Relaxed structures from a DFT study of SiF2 adsorbed on TiN(111), with a full layer of NH in the places of the next N

They can include metastable forms and reference structures, such as a clean host or a free molecule. Learned potentials proposed many of the starting structures, and made any amorphous part.

A slab (F2H12N48O12SiTi48), relaxed in rev-vdW-DF2 with the first 48 atoms held:
123
Lattice="10.362 0 0 -5.181 8.9737 0 0 0 27.0378" pbc="T T F"
O 1.727 0 5.007
O 6.908 0 5.007
O -0.863 1.496 5.007
O 4.317 1.496 5.007
O 1.727 2.991 5.007
O 6.908 2.991 5.007
O -0.863 4.487 5.007
O 4.317 4.487 5.007
O -3.454 5.982 5.007
O 1.727 5.982 5.007
O -0.863 7.479 5.007
O 4.317 7.479 5.007
Ti 3.454 0 5.958
Ti 8.635 0 5.958
Ti 0.863 1.496 5.958
Ti 6.045 1.496 5.958
Ti -1.727 2.991 5.958
Ti 3.454 2.991 5.958
Ti 0.863 4.487 5.958
Ti 6.045 4.487 5.958
Ti -1.727 5.982 5.958
Ti 3.454 5.982 5.958
Ti -4.317 7.479 5.958
Ti 0.863 7.479 5.958
N 0 0 7.18
N 5.181 0 7.18
N 2.591 1.496 7.18
N 7.772 1.496 7.18
N 0 2.991 7.18
N 5.181 2.991 7.18
N -2.591 4.487 7.18
N 2.591 4.487 7.18
N 0 5.982 7.18
N 5.181 5.982 7.18
N -2.591 7.479 7.18
N 2.591 7.479 7.18
Ti 1.727 0 8.401
Ti 6.908 0 8.401
Ti -0.863 1.496 8.401
Ti 4.317 1.496 8.401
Ti 1.727 2.991 8.401
Ti 6.908 2.991 8.401
Ti -0.863 4.487 8.401
Ti 4.317 4.487 8.401
Ti -3.454 5.982 8.401
Ti 1.727 5.982 8.401
Ti -0.863 7.479 8.401
Ti 4.317 7.479 8.401
N 3.462 0 9.632
N 8.639 0.001 9.629
N 0.86 1.503 9.632
N 6.048 1.492 9.627
N -1.732 2.998 9.627
N 3.452 2.989 9.626
N 0.858 4.489 9.627
N 6.04 4.484 9.621
N -1.728 5.987 9.629
N 3.453 5.978 9.622
N -4.315 7.483 9.63
N 0.871 7.478 9.627
Ti 5.181 2.978 10.845
Ti 2.579 4.48 10.846
Ti 0.007 0.012 10.865
Ti 2.585 1.487 10.865
Ti 7.784 1.505 10.855
Ti -0.018 3.002 10.873
Ti 7.749 4.5 10.86
Ti 0.001 5.999 10.855
Ti 5.181 5.985 10.861
Ti -2.584 7.49 10.865
Ti 2.612 7.466 10.86
Ti 0.018 8.963 10.874
N -0.858 1.489 12.092
N 4.323 1.495 12.067
N 1.723 2.996 12.067
N 6.912 2.988 12.072
N -0.874 4.496 12.075
N 4.319 4.491 12.055
N -3.453 5.984 12.069
N 1.722 5.984 12.072
N -0.872 7.48 12.092
N 4.317 7.48 12.069
N -3.456 8.97 12.095
N 1.739 8.969 12.075
Ti -1.697 5.914 13.247
Ti 6.006 7.41 13.208
Ti 3.379 8.966 13.246
Ti 3.479 0.054 13.291
Ti 0.897 1.544 13.292
Ti 6.042 1.511 13.301
Ti 3.467 3.015 13.27
Ti 8.644 2.969 13.319
Ti 0.878 4.492 13.301
Ti 6.053 4.48 13.299
Ti 3.443 5.988 13.299
Ti 0.839 7.476 13.321
N 5.178 0.013 14.397
N 2.617 1.541 14.366
N 7.798 1.474 14.41
N 0.011 2.995 14.396
N 5.187 2.996 14.387
N -2.589 4.494 14.392
N 2.591 4.494 14.387
N -0.033 5.994 14.411
N 5.171 5.966 14.359
N 2.596 7.485 14.393
N 0.178 0.01 14.693
N -2.67 7.636 14.692
H 9.683 0.254 15.217
H -2.03 7.018 15.217
H 5.157 0.027 15.421
H 7.652 1.487 15.424
H 2.697 1.676 15.376
H 0.028 2.986 15.42
H 5.154 3.006 15.41
H 7.773 4.447 15.415
H 2.616 4.47 15.41
H 0.051 5.872 15.425
H 5.153 5.934 15.381
H 2.562 7.464 15.417
Si -3.806 8.363 15.755
F 1.981 0.431 16.832
F 5.939 7.296 16.807

A slab (F2H12N48O12SiTi48), relaxed in vdW-DF2 with the first 48 atoms held:
123
Lattice="10.6041 0 0 -5.3021 9.1834 0 0 0 27.6696" pbc="T T F"
O 1.768 0 5.124
O 7.069 0 5.124
O -0.883 1.531 5.124
O 4.418 1.531 5.124
O 1.768 3.061 5.124
O 7.069 3.061 5.124
O -0.883 4.592 5.124
O 4.418 4.592 5.124
O -3.535 6.122 5.124
O 1.768 6.122 5.124
O -0.883 7.653 5.124
O 4.418 7.653 5.124
Ti 3.534 0 6.098
Ti 8.837 0 6.098
Ti 0.883 1.531 6.098
Ti 6.186 1.531 6.098
Ti -1.768 3.061 6.098
Ti 3.534 3.061 6.098
Ti 0.883 4.592 6.098
Ti 6.186 4.592 6.098
Ti -1.768 6.122 6.098
Ti 3.534 6.122 6.098
Ti -4.418 7.653 6.098
Ti 0.883 7.653 6.098
N 0 0 7.348
N 5.302 0 7.348
N 2.651 1.531 7.348
N 7.953 1.531 7.348
N 0 3.061 7.348
N 5.302 3.061 7.348
N -2.651 4.592 7.348
N 2.651 4.592 7.348
N 0 6.122 7.348
N 5.302 6.122 7.348
N -2.651 7.653 7.348
N 2.651 7.653 7.348
Ti 1.768 0 8.597
Ti 7.069 0 8.597
Ti -0.883 1.531 8.597
Ti 4.418 1.531 8.597
Ti 1.768 3.061 8.597
Ti 7.069 3.061 8.597
Ti -0.883 4.592 8.597
Ti 4.418 4.592 8.597
Ti -3.535 6.122 8.597
Ti 1.768 6.122 8.597
Ti -0.883 7.653 8.597
Ti 4.418 7.653 8.597
N 6.189 1.527 9.849
N -1.772 3.069 9.848
N 3.533 3.058 9.848
N 0.879 4.593 9.849
N 6.18 4.588 9.844
N 3.534 6.115 9.844
N 0.893 7.652 9.848
N 3.544 0 9.856
N 8.841 0.001 9.852
N 0.879 1.539 9.856
N -1.768 6.127 9.852
N -4.416 7.658 9.854
Ti 0.008 0.015 11.115
Ti 2.644 1.518 11.12
Ti 7.969 1.547 11.1
Ti 5.299 3.044 11.096
Ti -0.024 3.075 11.13
Ti 2.637 4.581 11.096
Ti 7.922 4.606 11.109
Ti 0.007 6.144 11.1
Ti 5.302 6.122 11.112
Ti 2.679 7.633 11.109
Ti -2.642 7.668 11.115
Ti 0.023 9.17 11.13
N 4.423 1.527 12.347
N 1.762 3.063 12.348
N -0.894 4.6 12.35
N 4.421 4.596 12.331
N 1.779 9.178 12.35
N -0.879 1.52 12.376
N 7.072 3.056 12.351
N -3.534 6.128 12.352
N 1.762 6.123 12.351
N -0.895 7.652 12.376
N 4.422 7.657 12.352
N -3.537 9.179 12.38
Ti -1.721 6.03 13.533
Ti 6.144 7.58 13.506
Ti 3.431 9.177 13.533
Ti 3.562 0.062 13.609
Ti 0.923 1.586 13.61
Ti 6.177 1.552 13.617
Ti 8.844 3.027 13.643
Ti 3.551 3.089 13.583
Ti 0.906 4.595 13.617
Ti 6.199 4.586 13.619
Ti 3.523 6.131 13.619
Ti 0.851 7.642 13.643
N 5.303 0.009 14.71
N 7.976 1.507 14.72
N 2.688 1.595 14.675
N 0.008 3.066 14.71
N 5.31 3.068 14.7
N -2.649 4.599 14.701
N 2.653 4.602 14.7
N -0.032 6.13 14.72
N 5.289 6.1 14.669
N 2.656 7.658 14.701
N 0.219 0.011 15.057
N -2.752 7.848 15.057
H 9.97 0.248 15.569
H -2.118 7.228 15.569
H 5.29 0.023 15.73
H 7.863 1.5 15.734
H 2.745 1.693 15.685
H 0.026 3.062 15.73
H 5.277 3.075 15.719
H -2.641 4.578 15.72
H 2.675 4.577 15.719
H 0.019 6.029 15.734
H 5.275 6.076 15.687
H 2.634 7.655 15.72
Si -3.898 8.553 16.133
F 2.015 0.428 17.212
F 6.08 7.47 17.18
